Relaxed point defects in In5SnTeSb3 (C2221)

Each is one defect in a periodic cell, named by the atoms that it adds and removes. Nearby atoms may have rearranged, and its site needn't be the most stable one. Unless it was free, the lattice is the bulk crystal's, which may come from another functional.

One interstitial Sn atom (In40Sb24Sn9Te8, charge -1, atomic moments summing to 0.5 μB), loosely relaxed in r2SCAN+rVV10:
81
Lattice="0 0 -13.127 13.0048 0 -6.5635 3.2512 -16.4657 0" pbc="T T T"
Sb 13.02 -4.962 -18.071
Sb 12.992 -11.41 -18.049
In 11.287 -13.064 -16.544
In 14.612 -9.8 -16.418
In 11.401 -6.603 -16.437
In 11.51 -0.013 -16.427
In 8.044 -3.357 -16.341
Te 13.013 -14.711 -14.93
Te 6.515 -14.763 -14.783
Sb 9.798 -11.452 -14.769
Sb 6.505 -8.269 -14.774
Sb 13.007 -8.191 -14.763
Sb 9.744 -5.027 -14.823
Sn 6.457 -1.693 -14.789
Sn 12.953 -1.697 -14.758
In 1.61 -6.592 -13.162
In 8.114 -6.622 -13.163
In 11.484 -3.503 -13.243
In 4.95 -3.359 -13.163
In 4.749 -16.424 -13.124
In 8.24 -13.094 -13.091
In 14.819 -13.05 -13.11
In 4.864 -9.832 -13.09
In 11.38 -9.796 -13.11
In 7.995 -0.134 -13.105
Sn 13.021 -14.894 -11.484
Sn 3.271 -14.789 -11.457
Sb 6.513 -11.494 -11.507
Sb 13.024 -11.428 -11.495
Sb 3.23 -8.185 -11.486
Sb 9.747 -8.177 -11.474
Sb 6.467 -5.053 -11.497
Sb 13.053 -5.024 -11.488
Te 9.738 -2.089 -11.524
Te 3.244 -1.68 -11.493
Sn 9.697 -14.797 -11.448
In 4.823 -13.11 -9.912
In 8.101 -9.823 -9.876
In 11.455 -0.127 -9.866
In 11.218 -13.016 -9.85
In 14.64 -9.821 -9.836
In 4.834 -6.592 -9.81
In 11.39 -6.58 -9.831
In 8.026 -3.508 -9.761
In 1.524 -3.331 -9.777
In 5.012 -0.052 -9.813
Te 6.5 -14.803 -8.213
Sb 3.302 -11.398 -8.249
Sb 9.673 -11.417 -8.151
Sb 6.49 -8.223 -8.209
Sb 12.992 -8.217 -8.21
Sb 3.25 -4.922 -8.188
Sn 6.584 -1.697 -8.228
Sn 13.039 -1.66 -8.192
Sb 9.777 -5.003 -8.149
Te 13.015 -14.662 -8.045
In 11.266 -16.463 -6.561
In 11.361 -9.811 -6.556
In 1.665 -6.615 -6.569
In 8.122 -6.623 -6.558
In 4.989 -3.311 -6.635
In 11.464 -3.322 -6.628
In 1.473 -0.031 -6.592
In 8.18 -13.155 -6.483
In 4.904 -9.835 -6.527
In 14.715 -13.063 -6.392
Sn 3.339 -14.793 -4.909
Sn 9.762 -14.804 -4.933
Sb 6.505 -11.511 -4.91
Sb 3.286 -8.203 -4.898
Sb 9.742 -8.219 -4.905
Sb 6.507 -4.977 -4.934
Te 3.251 -1.679 -4.927
Te 9.748 -1.699 -4.917
In 8.256 -16.449 -3.296
In 4.769 -13.058 -3.29
In 8.141 -9.879 -3.292
In 4.91 -6.59 -3.255
In 1.548 -3.348 -3.224
Sb 3.22 -11.443 -1.583
Sb 3.26 -4.957 -1.645

In in place of one Sb atom (In41Sb23Sn8Te8, charge -1, atomic moments summing to 0.6 μB), loosely relaxed in r2SCAN+rVV10:
80
Lattice="0 0 -13.127 13.0048 0 -6.5635 3.2512 -16.4657 0" pbc="T T T"
Sb 13.06 -11.513 -18.057
Sb 12.987 -4.981 -18.056
In 11.308 -13.091 -16.49
In 14.681 -9.856 -16.431
In 11.389 -6.6 -16.382
In 11.512 -0.002 -16.412
In 8.031 -3.359 -16.33
Te 6.481 -14.851 -14.846
Te 13.003 -14.778 -14.784
Sb 9.733 -11.504 -14.764
Sb 6.471 -8.268 -14.789
Sb 13.001 -8.281 -14.778
Sb 9.752 -4.969 -14.755
Sn 6.507 -1.664 -14.759
Sn 13.011 -1.67 -14.771
In 8.117 -6.652 -13.164
In 11.472 -3.356 -13.19
In 4.966 -3.346 -13.178
In 11.252 -16.464 -13.118
In 4.71 -16.446 -13.112
In 8.09 -13.143 -13.104
In 14.697 -13.114 -13.062
In 11.327 -9.85 -13.116
In 1.605 -6.599 -13.145
In 4.933 -9.909 -13.042
Sn 9.745 -14.758 -11.547
In 6.509 -11.547 -11.514
Sb 12.959 -11.513 -11.508
Sb 3.252 -8.192 -11.513
Sb 9.747 -8.205 -11.453
Sb 6.506 -5.019 -11.498
Sb 13.028 -4.994 -11.495
Te 3.248 -1.679 -11.487
Te 9.765 -1.698 -11.487
Sn 3.275 -14.758 -11.439
In 8.305 -16.45 -9.881
In 4.893 -13.111 -9.871
In 11.241 -13.105 -9.892
In 8.06 -9.934 -9.917
In 14.602 -9.877 -9.898
In 11.517 -0.001 -9.85
In 4.888 -6.629 -9.818
In 11.393 -6.59 -9.827
In 1.54 -3.353 -9.789
In 8.044 -3.373 -9.797
Te 6.527 -14.836 -8.172
Te 13.003 -14.773 -8.224
Sb 3.27 -11.487 -8.192
Sb 9.765 -11.418 -8.179
Sb 6.533 -8.26 -8.198
Sb 13.005 -8.26 -8.211
Sb 3.253 -4.969 -8.211
Sb 9.754 -4.962 -8.194
Sn 6.513 -1.675 -8.232
Sn 13.002 -1.668 -8.199
In 11.23 -16.456 -6.582
In 1.62 -6.624 -6.6
In 8.116 -6.608 -6.573
In 4.968 -3.346 -6.649
In 11.442 -3.327 -6.619
In 8.233 -13.108 -6.512
In 14.762 -13.122 -6.541
In 11.405 -9.86 -6.51
In 4.874 -9.844 -6.545
In 1.487 -0.007 -6.55
Sn 3.248 -14.788 -4.924
Sn 9.764 -14.79 -4.92
Sb 6.506 -11.51 -4.934
Sb 3.246 -8.205 -4.916
Sb 9.761 -8.205 -4.913
Sb 6.501 -4.98 -4.93
Te 3.252 -1.708 -4.936
Te 9.729 -1.675 -4.914
In 4.77 -13.094 -3.341
In 8.135 -9.866 -3.298
In 4.884 -6.591 -3.267
In 5.021 -0.025 -3.311
In 1.545 -3.345 -3.21
Sb 3.249 -11.416 -1.655
Sb 3.252 -4.958 -1.63

Sb in place of one Sn atom (In90Sb55Sn17Te18, charge +1), relaxed in r2SCAN+rVV10:
180
Lattice="-9.7536 -16.4657 0 9.7536 -16.4657 0 0 0 19.6906" pbc="T T T"
In -1.575 -29.535 0.023
In 1.617 -26.295 0.029
In 4.713 -16.459 -0.001
In -1.629 -9.855 0.029
In 4.871 -9.857 0.021
In -4.755 -13.122 0.054
In 1.707 -13.114 0.051
Sb 0.003 -31.252 1.64
Sb 0 -24.645 1.643
Sb -3.256 -21.464 1.642
Sb 3.257 -21.465 1.64
Te -6.508 -18.123 1.648
Te 0.002 -18.144 1.641
Te 6.51 -18.12 1.636
Sn -3.228 -14.796 1.642
Sn 3.232 -14.794 1.639
Sb -6.491 -11.507 1.609
Sb 0.001 -11.51 1.639
Sb -3.254 -8.204 1.641
Sb 3.257 -8.205 1.645
Sb 0 -5.024 1.641
Sb 6.496 -11.509 1.665
In -1.614 -26.305 3.25
In -1.705 -13.11 3.229
In 4.762 -13.119 3.224
In 1.586 -29.535 3.252
In -4.866 -23.073 3.31
In 1.638 -23.059 3.318
In -1.71 -19.816 3.334
In 4.789 -19.809 3.341
In -4.71 -16.465 3.28
In 1.76 -16.469 3.284
In 8.259 -16.509 3.335
In -4.868 -9.862 3.259
In 1.632 -9.861 3.251
In -1.623 -6.615 3.32
In 1.553 -3.378 3.323
Sb -0.022 -27.938 4.92
Sb -3.251 -24.732 4.927
Sb 3.25 -24.733 4.917
Sb -6.493 -21.427 4.931
Sb 0.001 -21.415 4.925
Sb 6.503 -21.418 4.918
Sn -3.243 -18.145 4.926
Sn 3.249 -18.137 4.922
Te -6.504 -14.792 4.906
Te 0.002 -14.783 4.92
Te 6.511 -14.776 4.905
Sb -3.248 -11.466 4.922
Sb 3.25 -11.459 4.928
Sb 0.002 -8.273 4.922
Sn 0.057 -1.692 4.936
In -1.628 -23.072 6.535
In 4.871 -23.076 6.533
In -4.781 -19.815 6.513
In 1.716 -19.812 6.51
In 1.618 -6.615 6.536
In -1.541 -3.347 6.504
In -1.539 -29.596 6.636
In 1.624 -26.329 6.587
In -8.258 -16.455 6.588
In -1.762 -16.463 6.563
In 4.737 -16.468 6.56
In -4.786 -13.116 6.618
In 1.714 -13.119 6.621
In -1.633 -9.857 6.595
In 4.869 -9.855 6.598
Sn 0.001 -31.262 8.221
Sb 0 -24.674 8.199
Sb -3.25 -21.474 8.208
Sb 3.251 -21.473 8.201
Te -6.497 -18.148 8.208
Te 0.001 -18.146 8.204
Te 6.507 -18.144 8.198
Sn -3.253 -14.798 8.203
Sn 3.257 -14.793 8.202
Sb -6.503 -11.518 8.2
Sb 0.001 -11.512 8.203
Sb 6.503 -11.513 8.204
Sb -3.251 -8.2 8.205
Sb 3.252 -8.199 8.212
Sb 0.003 -4.999 8.198
In 1.542 -29.577 9.793
In -1.616 -26.329 9.818
In -4.733 -16.466 9.85
In 1.769 -16.469 9.842
In 8.266 -16.474 9.849
In -1.715 -13.113 9.786
In 4.791 -13.116 9.791
In -4.87 -9.863 9.812
In 1.633 -9.862 9.819
In -4.869 -23.071 9.881
In 1.633 -23.075 9.87
In -1.712 -19.818 9.902
In 4.79 -19.817 9.893
In -1.62 -6.602 9.871
In 1.54 -3.354 9.904
Sb 0.002 -27.932 11.488
Sb -3.249 -24.738 11.485
Sb 3.251 -24.736 11.48
Sb -6.501 -21.421 11.492
Sb 0.001 -21.427 11.486
Sb 6.503 -21.418 11.483
Sn -3.251 -18.142 11.487
Sn 3.254 -18.141 11.481
Te -6.502 -14.784 11.483
Te 0.003 -14.784 11.482
Te 6.507 -14.784 11.481
Sb -3.251 -11.463 11.485
Sb 3.256 -11.465 11.489
Sb 0.001 -8.263 11.482
Sn 0.002 -1.678 11.484
In -1.633 -23.08 13.099
In 4.871 -23.076 13.09
In -4.789 -19.813 13.077
In 1.714 -19.813 13.068
In -8.264 -16.47 13.119
In -1.766 -16.466 13.127
In 4.737 -16.463 13.12
In 1.62 -6.609 13.101
In -1.537 -3.349 13.068
In -1.538 -29.582 13.178
In 1.619 -26.321 13.153
In -4.785 -13.12 13.179
In 1.718 -13.118 13.185
In -1.629 -9.856 13.153
In 4.872 -9.856 13.16
Sn 0.003 -31.263 14.753
Sb 0.003 -24.671 14.776
Sb -3.251 -21.472 14.768
Sb 3.251 -21.473 14.762
Te -6.505 -18.143 14.774
Te 0.002 -18.146 14.768
Te 6.501 -18.147 14.765
Sn -3.253 -14.795 14.771
Sn 3.258 -14.798 14.771
Sb -6.496 -11.508 14.76
Sb 0.003 -11.512 14.765
Sb 6.506 -11.516 14.767
Sb -3.248 -8.197 14.765
Sb 3.252 -8.199 14.773
Sb -0.002 -4.999 14.772
In 1.546 -29.589 16.33
In -1.709 -13.116 16.347
In -1.623 -26.33 16.381
In -4.87 -23.068 16.439
In 1.629 -23.064 16.437
In -4.735 -16.471 16.411
In 1.766 -16.466 16.406
In 8.263 -16.458 16.385
In 4.792 -13.112 16.353
In -4.865 -9.857 16.372
In 1.635 -9.862 16.377
In -1.617 -6.606 16.439
In -1.716 -19.816 16.461
In 4.783 -19.817 16.458
In 1.54 -3.349 16.467
Sb 0.03 -27.933 18.047
Sb -3.249 -24.731 18.049
Sb 3.256 -24.728 18.039
Sb 0.002 -21.413 18.049
Sb 6.496 -21.422 18.046
Sn 3.248 -18.144 18.045
Te 0.003 -14.783 18.044
Sb -3.245 -11.458 18.042
Sb 0 -8.271 18.044
Sn -0.053 -1.693 18.039
Sb -6.503 -21.418 18.054
Sn -3.247 -18.138 18.05
Te -6.506 -14.774 18.064
Te 6.512 -14.791 18.063
Sb 3.252 -11.467 18.051
In -4.789 -19.807 19.632
In 1.714 -19.812 19.639
In -8.252 -16.506 19.636
In -1.637 -23.063 19.655
In 4.869 -23.076 19.664
In -1.756 -16.467 19.684
In 1.624 -6.62 19.653
In -1.551 -3.371 19.655

Te in place of one Sb atom (In90Sb53Sn18Te19, charge +1), relaxed in r2SCAN+rVV10:
180
Lattice="-9.7536 -16.4657 0 9.7536 -16.4657 0 0 0 19.6906" pbc="T T T"
In -1.544 -29.571 0.047
In 1.614 -26.322 0.031
In -1.76 -16.462 0.001
In -8.258 -16.433 0.014
In 1.719 -13.127 0.049
In -1.631 -9.887 0.031
In 4.874 -9.86 0.023
In -4.787 -13.117 0.061
Sn 0 -31.232 1.641
Sb -0.001 -24.665 1.645
Sb -3.236 -21.471 1.642
Sb 3.234 -21.47 1.641
Te -6.501 -18.146 1.636
Te 0.001 -18.146 1.642
Te 6.499 -18.146 1.65
Sn -3.252 -14.798 1.64
Sn 3.252 -14.798 1.644
Sb -6.501 -11.508 1.638
Sb 0 -11.535 1.641
Sb 6.5 -11.51 1.644
Sb -3.259 -8.21 1.617
Te 0.001 -5.009 1.639
Sb 3.261 -8.211 1.668
In 1.544 -29.569 3.236
In -1.72 -13.123 3.234
In 4.787 -13.116 3.224
In -1.614 -26.328 3.253
In -4.838 -23.075 3.313
In 1.624 -23.072 3.318
In -1.708 -19.813 3.342
In 4.758 -19.81 3.332
In -4.731 -16.463 3.29
In 1.762 -16.465 3.28
In 8.258 -16.433 3.266
In -4.873 -9.863 3.26
In 1.632 -9.891 3.251
In -1.688 -6.67 3.375
In 1.586 -3.282 3.417
Sb 0.001 -27.925 4.929
Sb -3.244 -24.742 4.931
Sb 3.249 -24.731 4.919
Sb -6.489 -21.443 4.927
Sb -0.001 -21.42 4.928
Sb 6.49 -21.392 4.925
Sn -3.247 -18.138 4.923
Sn 3.243 -18.13 4.931
Te -6.501 -14.783 4.92
Te 0.001 -14.786 4.923
Te 6.502 -14.779 4.927
Sb -3.251 -11.464 4.924
Sb 3.256 -11.47 4.931
Sb 0.026 -8.275 4.926
Sn -0.054 -1.649 4.935
In -1.629 -23.075 6.539
In 4.867 -23.078 6.534
In -4.782 -19.808 6.51
In 1.711 -19.813 6.512
In -1.543 -3.35 6.536
In -1.535 -29.579 6.625
In 1.621 -26.319 6.597
In -8.265 -16.461 6.563
In -1.766 -16.463 6.567
In 4.731 -16.458 6.569
In -4.789 -13.117 6.623
In 1.711 -13.122 6.625
In -1.638 -9.856 6.596
In 4.872 -9.859 6.601
In 1.622 -6.607 6.555
Sn -0.003 -31.263 8.207
Sb 0.001 -24.666 8.211
Sb -3.255 -21.474 8.204
Sb 3.253 -21.467 8.202
Te -6.505 -18.148 8.197
Te 0.001 -18.145 8.205
Te 6.497 -18.141 8.209
Sn -3.251 -14.794 8.206
Sn 3.249 -14.792 8.215
Sb -6.502 -11.512 8.203
Sb 0.001 -11.508 8.202
Sb 6.504 -11.513 8.21
Sb -3.25 -8.195 8.206
Sb 3.255 -8.203 8.214
Sb 0 -5.005 8.215
In 1.54 -29.581 9.787
In -1.618 -26.326 9.821
In -4.739 -16.468 9.84
In 1.763 -16.467 9.85
In -1.716 -13.112 9.787
In 4.789 -13.113 9.796
In -4.869 -9.86 9.813
In 1.632 -9.862 9.821
In -4.869 -23.068 9.882
In 1.632 -23.068 9.876
In -1.716 -19.815 9.898
In 4.784 -19.816 9.905
In 8.266 -16.464 9.851
In -1.623 -6.605 9.882
In 1.539 -3.345 9.903
Sb 0.001 -27.934 11.488
Sb -3.253 -24.734 11.488
Sb 3.251 -24.734 11.48
Sb -6.504 -21.417 11.486
Sb -0.002 -21.418 11.488
Sb 6.501 -21.417 11.488
Sn -3.251 -18.138 11.481
Sn 3.251 -18.138 11.49
Te -6.5 -14.784 11.481
Te 0.001 -14.777 11.484
Te 6.503 -14.783 11.49
Sb -3.251 -11.46 11.486
Sb 3.251 -11.461 11.493
Sb 0 -8.266 11.483
Sn 0 -1.672 11.485
In -1.634 -23.076 13.099
In 4.867 -23.075 13.091
In -4.785 -19.812 13.067
In 1.714 -19.811 13.075
In -8.267 -16.462 13.12
In -1.764 -16.464 13.121
In 4.738 -16.465 13.131
In 1.622 -6.611 13.091
In -1.539 -3.342 13.069
In -1.539 -29.583 13.188
In 1.617 -26.319 13.153
In -4.788 -13.117 13.179
In 1.715 -13.117 13.188
In -1.63 -9.856 13.153
In 4.87 -9.855 13.162
Sn 0.005 -31.262 14.769
Sb -0.001 -24.665 14.771
Sb -3.254 -21.467 14.768
Sb 3.251 -21.475 14.767
Te -6.498 -18.142 14.765
Te 0 -18.144 14.769
Te 6.506 -18.149 14.776
Sn -3.249 -14.794 14.762
Sn 3.252 -14.795 14.771
Sb -6.504 -11.512 14.761
Sb -0.002 -11.509 14.769
Sb 6.502 -11.511 14.77
Sb -3.255 -8.202 14.764
Sb 3.25 -8.194 14.773
Sb -0.002 -5.006 14.756
In 1.537 -29.575 16.35
In -1.71 -13.119 16.348
In -1.622 -26.323 16.378
In -4.867 -23.071 16.44
In 1.628 -23.068 16.438
In -4.733 -16.461 16.405
In 1.767 -16.467 16.407
In 8.265 -16.463 16.408
In 4.789 -13.114 16.35
In -4.872 -9.864 16.374
In 1.638 -9.863 16.376
In -1.622 -6.601 16.42
In 1.542 -3.355 16.437
In -1.713 -19.816 16.461
In 4.78 -19.813 16.461
Sb 0 -27.924 18.047
Sb 3.245 -24.741 18.041
Sb -6.487 -21.389 18.05
Sb -0.001 -21.418 18.049
Sb 6.488 -21.443 18.049
Sn -3.243 -18.13 18.044
Te -6.499 -14.778 18.047
Te 0.001 -14.787 18.046
Te 6.504 -14.783 18.049
Sb -3.254 -11.471 18.043
Sb -0.026 -8.277 18.041
Sn 0.054 -1.649 18.036
Sb -3.251 -24.73 18.051
Sn 3.248 -18.14 18.051
Sb 3.251 -11.464 18.051
In -4.759 -19.804 19.646
In 1.708 -19.81 19.632
In 1.693 -6.679 19.592
In -1.59 -3.277 19.556
In -1.625 -23.077 19.657
In 4.839 -23.079 19.665
In 4.731 -16.461 19.682

Sb in place of one Te atom (In90Sb55Sn18Te17, charge -1), relaxed in r2SCAN+rVV10:
180
Lattice="-9.7536 -16.4657 0 9.7536 -16.4657 0 0 0 19.6906" pbc="T T T"
In 1.613 -26.313 0.034
In 1.651 -19.757 0.016
In -8.263 -16.467 -0.001
In -1.68 -16.523 0.049
In -1.623 -9.868 0.035
In 4.871 -9.858 0.028
In -1.54 -29.586 0.057
In 1.731 -13.153 0.073
In -4.785 -13.121 0.062
Sn 0.001 -31.263 1.641
Sb 0.001 -24.646 1.644
Sb 3.248 -21.463 1.618
Te -6.494 -18.149 1.639
Sb 0.001 -18.145 1.638
Te 6.495 -18.149 1.641
Sn -3.243 -14.828 1.595
Sb -6.504 -11.508 1.635
Sb 0.001 -11.536 1.64
Sb 6.506 -11.508 1.643
Sb -3.246 -8.208 1.641
Sb 3.248 -8.207 1.646
Sb 0 -5.008 1.64
Sb -3.248 -21.463 1.663
Sn 3.247 -14.827 1.686
In 1.543 -29.582 3.224
In -1.612 -26.318 3.246
In 1.682 -16.527 3.225
In -1.728 -13.15 3.208
In 4.788 -13.118 3.218
In 1.626 -9.872 3.247
In -4.869 -23.071 3.307
In 1.632 -23.041 3.313
In -1.65 -19.757 3.263
In 4.763 -19.813 3.338
In -4.708 -16.475 3.279
In 8.265 -16.471 3.278
In -4.871 -9.862 3.254
In -1.625 -6.604 3.314
In 1.543 -3.352 3.335
Sb 0.004 -27.927 4.92
Sb -3.249 -24.732 4.921
Sb 3.246 -24.728 4.912
Sb -6.501 -21.425 4.928
Sb -0.02 -21.401 4.914
Sb 6.495 -21.413 4.918
Sn -3.239 -18.18 4.904
Sn 3.244 -18.098 4.9
Te -6.494 -14.788 4.915
Te 0.004 -14.785 4.917
Te 6.507 -14.779 4.924
Sb -3.247 -11.475 4.91
Sb 3.253 -11.466 4.924
Sb -0.003 -8.273 4.916
Sn 0.002 -1.675 4.92
In -1.622 -23.069 6.525
In 4.865 -23.071 6.526
In -4.788 -19.808 6.508
In 1.723 -19.8 6.476
In -1.774 -16.476 6.534
In 1.615 -6.614 6.531
In -1.54 -3.349 6.505
In -1.53 -29.582 6.619
In 1.624 -26.319 6.589
In -8.263 -16.464 6.557
In 4.738 -16.468 6.56
In -4.782 -13.124 6.614
In 1.707 -13.123 6.613
In -1.638 -9.864 6.585
In 4.871 -9.856 6.592
Sn 0.004 -31.263 8.203
Sb 0.001 -24.667 8.204
Sb -3.254 -21.475 8.201
Sb 3.244 -21.462 8.193
Te -6.508 -18.146 8.212
Te 0.002 -18.145 8.195
Te 6.508 -18.146 8.208
Sn -3.243 -14.806 8.194
Sn 3.253 -14.793 8.202
Sb -6.499 -11.517 8.196
Sb -0.001 -11.511 8.203
Sb 6.505 -11.513 8.205
Sb -3.254 -8.199 8.196
Sb 3.252 -8.199 8.209
Sb -0.002 -5.006 8.202
In 1.54 -29.581 9.785
In -1.615 -26.326 9.817
In -4.733 -16.466 9.841
In 1.767 -16.469 9.84
In 8.272 -16.469 9.844
In -1.718 -13.118 9.782
In 4.787 -13.115 9.789
In -4.869 -9.862 9.808
In 1.632 -9.863 9.817
In -4.868 -23.071 9.88
In 1.634 -23.067 9.868
In -1.713 -19.815 9.893
In 4.785 -19.818 9.893
In -1.622 -6.607 9.87
In 1.535 -3.354 9.901
Sb 0.002 -27.935 11.488
Sb -3.25 -24.737 11.489
Sb 3.251 -24.736 11.477
Sb -6.502 -21.421 11.491
Sb 0 -21.42 11.486
Sb 6.503 -21.419 11.483
Sn -3.25 -18.141 11.484
Sn 3.253 -18.141 11.484
Te -6.501 -14.784 11.483
Te 0.002 -14.783 11.483
Te 6.506 -14.784 11.482
Sb -3.25 -11.462 11.484
Sb 3.253 -11.464 11.492
Sb 0 -8.266 11.482
Sn 0.001 -1.675 11.484
In -1.634 -23.072 13.102
In 4.87 -23.077 13.091
In -4.783 -19.816 13.077
In 1.715 -19.813 13.076
In -8.27 -16.466 13.124
In -1.764 -16.468 13.13
In 4.735 -16.463 13.128
In 1.621 -6.613 13.1
In -1.534 -3.349 13.069
In -1.538 -29.585 13.187
In 1.618 -26.322 13.155
In -4.784 -13.12 13.183
In 1.721 -13.125 13.191
In -1.628 -9.858 13.156
In 4.871 -9.857 13.164
Sn -0.002 -31.264 14.77
Sb 0 -24.668 14.771
Sb -3.245 -21.465 14.778
Sb 3.254 -21.477 14.767
Te -6.505 -18.146 14.762
Te 0.003 -18.146 14.778
Te 6.509 -18.146 14.76
Sn -3.25 -14.797 14.773
Sn 3.247 -14.808 14.781
Sb -6.502 -11.514 14.764
Sb 0.005 -11.512 14.768
Sb 6.501 -11.516 14.772
Sb -3.25 -8.199 14.768
Sb 3.255 -8.198 14.778
Sb 0.001 -5.006 14.768
In 1.534 -29.579 16.351
In -1.623 -26.324 16.383
In -4.864 -23.068 16.446
In 1.625 -23.066 16.444
In -4.735 -16.475 16.412
In 1.779 -16.484 16.438
In 8.265 -16.467 16.413
In -1.704 -13.121 16.356
In 4.786 -13.12 16.357
In -4.868 -9.862 16.379
In 1.641 -9.868 16.386
In -1.614 -6.609 16.442
In -1.719 -19.808 16.493
In 4.791 -19.816 16.462
In 1.541 -3.353 16.466
Sb 3.252 -24.734 18.044
Te -6.501 -14.78 18.043
Te 0.002 -14.785 18.048
Sb -3.248 -11.467 18.048
Sb 0.005 -8.274 18.05
Sb -0.001 -27.928 18.053
Sb -3.245 -24.729 18.058
Sb -6.495 -21.415 18.056
Sb 0.022 -21.406 18.059
Sb 6.503 -21.428 18.05
Sn 3.246 -18.185 18.067
Sn -3.24 -18.104 18.069
Te 6.499 -14.788 18.053
Sb 3.25 -11.476 18.061
Sn 0 -1.676 18.05
In -4.763 -19.811 19.634
In -1.541 -3.349 19.638
In 4.869 -23.078 19.668
In -1.632 -23.046 19.662
In 4.71 -16.472 19.688
In 1.625 -6.61 19.659

Sn in place of one Sb atom (In90Sb53Sn19Te18, charge -1), relaxed in r2SCAN+rVV10:
180
Lattice="-9.7536 -16.4657 0 9.7536 -16.4657 0 0 0 19.6906" pbc="T T T"
In 1.625 -26.321 0.032
In -8.265 -16.462 -0.001
In 4.74 -16.463 0.008
In -1.784 -16.438 0.014
In 4.846 -9.856 0.028
In -1.545 -29.579 0.06
In -4.762 -13.115 0.058
In 1.651 -13.096 0.06
In -1.596 -9.895 0.075
Sn 0 -31.258 1.64
Sb 0 -24.664 1.644
Sb -3.245 -21.461 1.643
Sb 3.243 -21.46 1.638
Te -6.512 -18.159 1.64
Te 6.513 -18.158 1.639
Te -0.001 -18.128 1.639
Sn 3.244 -14.771 1.599
Sb -6.488 -11.508 1.639
Sn 0 -11.53 1.636
Sb 6.487 -11.51 1.64
Sb -3.252 -8.198 1.621
Sb -0.002 -5.024 1.64
Sn -3.245 -14.773 1.684
Sb 3.251 -8.202 1.665
In 1.544 -29.575 3.22
In -1.626 -26.327 3.249
In -1.659 -13.083 3.216
In 4.763 -13.112 3.226
In 1.599 -9.908 3.207
In -4.869 -23.064 3.307
In 1.634 -23.068 3.313
In -1.71 -19.803 3.333
In 4.791 -19.817 3.339
In -4.742 -16.468 3.271
In 8.264 -16.465 3.279
In 1.779 -16.438 3.263
In -4.847 -9.858 3.254
In -1.619 -6.631 3.315
In 1.528 -3.361 3.332
Sb 0.001 -27.927 4.922
Sb -3.253 -24.728 4.924
Sb 3.253 -24.736 4.915
Sb -6.505 -21.421 4.926
Sb 0.002 -21.412 4.922
Sb 6.508 -21.425 4.917
Sn -3.253 -18.133 4.922
Sn 3.249 -18.128 4.905
Te -6.502 -14.785 4.924
Te -0.001 -14.802 4.935
Te 6.501 -14.779 4.917
Sb -3.257 -11.49 4.924
Sb 3.254 -11.44 4.925
Sb 0.022 -8.279 4.913
Sn -0.002 -1.676 4.917
In -1.628 -23.072 6.531
In 4.874 -23.078 6.526
In -4.788 -19.812 6.505
In 1.723 -19.804 6.5
In 1.61 -6.614 6.53
In -1.539 -3.351 6.503
In -1.539 -29.583 6.617
In 1.622 -26.32 6.592
In -8.273 -16.465 6.559
In -1.759 -16.468 6.564
In 4.733 -16.461 6.555
In -4.795 -13.115 6.626
In 1.719 -13.114 6.601
In -1.635 -9.86 6.566
In 4.874 -9.859 6.598
Sn -0.002 -31.26 8.203
Sb 0 -24.666 8.207
Sb -3.254 -21.472 8.204
Sb 3.252 -21.472 8.195
Te 0.003 -18.154 8.211
Te -6.504 -18.145 8.205
Te 6.503 -18.143 8.198
Sn -3.252 -14.798 8.203
Sn 3.249 -14.79 8.199
Sb -6.51 -11.513 8.211
Sb -0.002 -11.512 8.191
Sb 6.509 -11.51 8.21
Sb -3.247 -8.205 8.198
Sb 3.252 -8.196 8.207
Sb -0.001 -5.002 8.205
In 1.532 -29.579 9.79
In -1.615 -26.327 9.82
In -4.737 -16.467 9.846
In 1.77 -16.466 9.841
In 8.267 -16.467 9.841
In -1.714 -13.112 9.782
In 4.788 -13.115 9.786
In -4.868 -9.859 9.811
In 1.631 -9.864 9.81
In -4.872 -23.069 9.88
In 1.634 -23.069 9.872
In -1.716 -19.819 9.902
In 4.788 -19.817 9.891
In -1.622 -6.607 9.87
In 1.534 -3.351 9.901
Sb 0.001 -27.929 11.489
Sb -3.253 -24.735 11.485
Sb 3.25 -24.734 11.48
Sb -6.504 -21.418 11.492
Sb -0.001 -21.425 11.487
Sb 6.503 -21.416 11.482
Sn -3.253 -18.142 11.487
Sn 3.253 -18.143 11.48
Te -6.504 -14.783 11.483
Te 0.001 -14.785 11.482
Te 6.506 -14.783 11.482
Sb -3.252 -11.463 11.487
Sb 3.252 -11.464 11.488
Sb -0.001 -8.269 11.481
Sn 0 -1.67 11.483
In -1.636 -23.076 13.1
In 4.87 -23.075 13.09
In -4.788 -19.814 13.079
In 1.716 -19.817 13.068
In -8.268 -16.464 13.127
In -1.772 -16.461 13.127
In 4.736 -16.465 13.12
In 1.619 -6.614 13.101
In -1.534 -3.346 13.068
In -1.532 -29.584 13.183
In 1.617 -26.321 13.155
In -4.789 -13.119 13.186
In 1.713 -13.118 13.188
In -1.629 -9.859 13.161
In 4.869 -9.856 13.161
Sn 0.003 -31.261 14.77
Sb -0.002 -24.665 14.771
Sb -3.254 -21.473 14.774
Sb 3.252 -21.473 14.767
Te -0.004 -18.155 14.756
Te -6.501 -18.143 14.773
Te 6.504 -18.144 14.764
Sn -3.25 -14.79 14.775
Sn 3.254 -14.8 14.769
Sb -6.508 -11.51 14.762
Sb 0.002 -11.514 14.776
Sb 6.509 -11.514 14.76
Sb -3.253 -8.195 14.766
Sb 3.246 -8.206 14.777
Sb -0.001 -5.001 14.764
In 4.792 -13.11 16.346
In 1.54 -29.58 16.355
In -1.623 -26.326 16.381
In -4.875 -23.075 16.445
In 1.628 -23.068 16.442
In -4.734 -16.463 16.416
In 1.76 -16.476 16.401
In 8.273 -16.469 16.41
In -1.721 -13.108 16.369
In -4.87 -9.864 16.375
In 1.635 -9.866 16.405
In -1.612 -6.606 16.439
In -1.723 -19.81 16.469
In 4.788 -19.815 16.464
In 1.539 -3.355 16.467
Sb 3.254 -24.73 18.043
Sb 6.504 -21.42 18.046
Sn 3.254 -18.135 18.049
Te -0.001 -14.807 18.028
Te 6.503 -14.785 18.041
Sb 0 -27.928 18.052
Sb -3.257 -24.739 18.052
Sb -6.509 -21.428 18.058
Sb -0.005 -21.416 18.052
Sn -3.25 -18.132 18.062
Te -6.498 -14.777 18.054
Sb 3.253 -11.492 18.053
Sb -3.251 -11.439 18.053
Sb -0.022 -8.275 18.051
Sn 0.003 -1.677 18.052
In -4.791 -19.816 19.633
In 1.707 -19.802 19.637
In -1.529 -3.358 19.639
In -1.638 -23.076 19.661
In 4.867 -23.069 19.665
In 1.618 -6.637 19.661
